Relaxed surfaces of Sc3Te3Se (I4132)

Miller indices refer to the conventional cell with roughly a = 11.4 Å. A slab's termination, or an adsorbate's site, needn't be the most stable one. Unless it was free, the lattice is the bulk crystal's, which may come from another functional.

A (510) slab (60 Sc, 20 Se and 60 Te atoms), relaxed in r2SCAN+rVV10:
140
Lattice="11.3781 0 0 -5.6891 29.0086 0 0 0 26.1222" pbc="T T F"
Te 3.88 0.728 6.492
Te 10.052 0.226 7.216
Sc 1.415 0.606 7.636
Te 7.06 2.929 7.857
Te 1.619 17.289 7.931
Te 6.965 17.273 7.856
Sc 4.165 2.952 8.115
Se 1.328 3.157 8.141
Te -1.292 20.219 8.067
Sc 9.922 2.843 8.33
Te 9.9 5.698 8.485
Te 1.51 8.552 8.541
Sc 4.301 17.665 8.531
Se 4.207 5.668 8.629
Te -4.275 22.827 8.598
Sc 7.268 20.012 8.689
Se 4.269 20.232 8.679
Sc 1.46 20.056 8.808
Sc 6.993 5.61 8.912
Sc 1.413 5.758 8.87
Te 7.058 8.416 9.017
Te 4.165 11.37 9.207
Sc -1.398 22.828 9.229
Se 1.514 22.832 9.178
Sc 4.251 8.448 9.292
Sc 4.322 22.83 9.389
Te -1.335 25.635 9.483
Te 4.281 25.673 9.511
Te -1.404 11.234 9.619
Sc 1.409 11.16 9.867
Sc 1.441 25.512 9.952
Te 1.398 28.428 10.073
Sc 4.279 28.545 10.103
Te -4.194 28.462 10.153
Te 7.12 13.875 10.253
Se 1.45 13.909 10.416
Sc 4.239 13.849 10.565
Sc -1.342 13.836 10.656
Te -1.392 16.687 10.738
Te 4.245 2.205 10.807
Sc 1.327 2.326 10.787
Sc 7.144 2.253 10.759
Sc 1.477 16.625 10.819
Sc 7.092 16.696 10.778
Se 9.917 2.254 10.899
Se 4.287 16.662 10.982
Sc 4.29 5.061 11.333
Sc 9.834 5.024 11.386
Sc 4.302 19.5 11.376
Te 7.212 19.53 11.416
Se 7.069 5.007 11.482
Te 1.396 19.475 11.509
Te 1.371 5.117 11.552
Te -1.417 7.839 11.884
Sc 7.092 7.812 11.894
Te -1.443 22.246 11.925
Sc 1.465 22.375 11.908
Te 4.194 7.894 12.006
Te 4.364 22.314 12.107
Te -4.247 25.078 12.397
Sc -1.358 25.099 12.379
Sc -1.45 10.644 12.496
Te 7.049 10.62 12.519
Sc 4.261 25.173 12.462
Te 1.46 10.525 12.559
Se 1.459 25.095 12.567
Te -1.397 27.971 12.838
Se 4.283 27.927 12.856
Sc -4.303 27.893 12.99
Sc 1.504 27.87 12.957
Sc 1.386 13.389 13.133
Sc 7.193 13.412 13.165
Te 4.292 13.31 13.284
Se -1.406 13.355 13.266
Sc 9.929 1.628 13.626
Te 1.46 1.748 13.563
Te 7.049 1.652 13.604
Se 7.148 16.187 13.555
Sc -1.429 16.109 13.66
Te 1.442 16.204 13.725
Sc 4.331 16.183 13.744
Te -1.325 18.968 14.016
Te 4.194 4.379 14.117
Te 9.961 4.434 14.238
Sc 7.092 4.461 14.228
Sc 7.155 18.907 14.215
Te 4.247 19.035 14.197
Te 1.371 7.156 14.57
Se 7.069 7.266 14.64
Te 7.085 21.806 14.613
Sc 9.834 7.249 14.737
Sc -1.387 21.782 14.746
Te 1.523 21.752 14.706
Sc 4.29 7.212 14.789
Se -1.402 24.619 15.14
Se -1.461 10.019 15.223
Sc 1.327 9.947 15.335
Te 4.245 10.068 15.316
Sc 1.403 24.586 15.344
Sc -4.212 24.656 15.303
Sc 7.144 10.02 15.363
Te 4.297 24.594 15.384
Sc 4.347 27.445 15.466
Sc -1.45 27.432 15.557
Se -4.239 27.373 15.706
Te 1.431 27.406 15.869
Sc -1.41 12.737 16.019
Te 1.495 12.82 15.969
Te 7.087 12.853 16.049
Sc 7.13 15.77 16.17
Sc 1.409 1.113 16.255
Te 9.975 1.038 16.503
Te -1.408 15.608 16.611
Te 4.354 15.646 16.639
Sc -1.367 18.452 16.733
Sc 4.251 3.825 16.83
Te 4.165 0.903 16.915
Se 7.203 18.449 16.944
Sc 4.291 18.453 16.893
Te 7.058 3.857 17.105
Sc 6.993 6.663 17.21
Sc 1.413 6.514 17.253
Sc 7.149 21.226 17.314
Se -1.42 21.049 17.443
Sc 1.579 21.269 17.433
Se 4.207 6.605 17.494
Te 1.414 18.455 17.525
Te 1.51 3.72 17.582
Te 9.9 6.574 17.637
Sc -1.388 23.617 17.591
Sc -1.457 9.43 17.792
Se 1.328 9.116 17.981
Sc 4.165 9.321 18.007
Te 4.397 21.062 18.055
Te -4.07 23.992 18.191
Te 7.06 9.344 18.265
Te 1.276 24.008 18.266
Sc 1.415 11.667 18.486
Te -1.326 12.047 18.906
Te 3.88 11.545 19.631

A (110) slab (24 Sc, 8 Se and 24 Te atoms), relaxed in r2SCAN+rVV10:
56
Lattice="9.8537 0 0 -3.2846 9.2902 0 0 0 31.0411" pbc="T T F"
Te 4.679 1.455 6.981
Te -0.871 5.989 7.388
Sc 0.643 8.29 7.896
Te -0.744 2.365 9.342
Te 5.736 4.645 9.346
Te 2.544 6.94 9.405
Sc 4.104 2.236 9.56
Sc 0.602 4.81 9.619
Sc -2.294 6.867 9.703
Se -0.886 9.268 9.718
Se 2.465 3.515 11.428
Sc 7.448 3.513 11.428
Te 5.828 1.123 11.466
Sc 0.803 1.251 11.477
Sc 4.157 5.744 11.51
Sc 0.8 8.106 11.547
Te 5.716 8.157 11.452
Se -0.818 5.815 11.624
Sc 0.856 4.645 13.449
Te 9.008 2.308 13.54
Sc 4.11 2.388 13.473
Se 5.769 4.637 13.481
Sc 7.383 6.934 13.522
Te 2.516 7.005 13.532
Te 2.442 0.037 13.571
Te 5.746 1.132 15.486
Sc 7.316 3.544 15.54
Sc 4.187 5.757 15.501
Te 5.734 8.191 15.489
Te 2.437 3.472 15.555
Te -0.758 5.814 15.552
Te -0.803 2.385 17.509
Te 2.458 6.94 17.501
Sc 7.361 6.949 17.519
Te -0.779 9.283 17.47
Sc 7.379 0.033 17.592
Sc 4.166 2.348 17.568
Se 5.734 4.662 17.56
Se 5.755 8.135 19.418
Sc 0.807 1.134 19.494
Sc 7.315 3.512 19.531
Se 5.777 1.173 19.613
Te 2.401 3.547 19.575
Te -0.784 5.785 19.589
Sc 4.114 5.871 19.613
Sc 0.912 8.142 19.564
Sc 7.239 7.094 21.338
Se -0.821 9.222 21.323
Sc 4.335 9.139 21.422
Sc 4.024 2.292 21.481
Te 8.98 2.389 21.636
Te 5.752 4.634 21.695
Te 2.478 7.055 21.7
Sc 1.032 1.047 23.145
Te 5.937 8.143 23.653
Te 3.097 2.574 24.061

A (310) slab (36 Sc, 12 Se and 36 Te atoms), relaxed in r2SCAN+rVV10:
84
Lattice="11.3781 0 0 -5.6891 17.9904 0 0 0 25.7613" pbc="T T F"
Te -4.444 16.252 7.258
Te 1.577 16.274 7.359
Te 3.924 10.564 7.556
Te 4.369 1.155 7.874
Sc 4.267 16.551 7.973
Te -1.315 10.025 8.199
Sc 1.55 0.861 8.455
Se 9.932 1.08 8.476
Sc 7.12 0.902 8.59
Sc 1.436 10.318 8.639
Te 1.389 3.661 8.746
Te 7.089 12.547 9.167
Se 7.175 3.591 9.327
Sc 4.262 3.579 9.38
Sc 4.196 12.583 9.424
Sc 9.987 3.545 9.534
Se 1.365 12.753 9.466
Sc -1.425 12.498 9.597
Te -1.435 6.329 10.035
Te 4.333 6.323 10.015
Sc -4.319 15.29 10.074
Te -1.434 15.31 10.059
Sc 1.444 15.331 10.171
Se 4.258 15.267 10.285
Sc 7.105 6.119 10.461
Te 1.503 8.96 11.038
Te 7.085 8.973 10.985
Sc -1.407 9.071 11.009
Te 1.497 0.017 11.093
Sc 9.965 0 11.053
Te 7.054 0.005 11.21
Te 4.223 2.636 11.973
Sc 7.128 2.797 11.985
Sc 1.368 11.743 12.023
Sc 7.165 11.696 11.987
Te 4.275 11.627 12.057
Se -1.429 11.66 12.11
Te 10.024 2.678 12.16
Te 1.416 5.336 12.784
Sc 4.305 5.397 12.81
Se -4.258 14.401 12.756
Sc -1.457 5.456 12.893
Sc -1.457 14.334 12.868
Se 7.12 5.389 13.006
Sc 4.306 14.391 12.952
Te 1.416 14.453 12.977
Te -1.355 17.112 13.601
Sc 1.368 8.046 13.739
Se -1.429 8.13 13.652
Te 4.274 8.163 13.704
Sc 7.165 8.093 13.773
Sc -4.251 16.993 13.775
Te 4.223 17.153 13.789
Te 1.365 1.794 14.552
Sc 4.276 1.8 14.709
Te 7.185 1.781 14.667
Te 1.503 10.829 14.723
Sc -1.407 10.719 14.754
Te 7.084 10.816 14.776
Sc -4.273 13.67 15.3
Se 4.257 4.522 15.476
Sc 1.444 4.459 15.59
Sc 7.058 4.498 15.687
Te 9.943 4.479 15.702
Te -1.435 13.461 15.727
Te 4.333 13.466 15.747
Sc -1.425 7.291 16.165
Sc -1.392 16.245 16.227
Se 1.365 7.036 16.296
Sc 4.195 7.206 16.337
Se -4.204 16.198 16.434
Sc 4.261 16.211 16.382
Te 7.089 7.242 16.594
Te 1.388 16.128 17.016
Sc 1.435 9.472 17.123
Sc 1.43 0.898 17.172
Se 4.242 0.719 17.286
Sc 7.238 0.939 17.305
Te -1.316 9.765 17.563
Sc 4.266 3.238 17.788
Te 10.058 0.644 17.888
Te 3.925 9.227 18.204
Te 1.576 3.515 18.402
Te 6.934 3.537 18.503
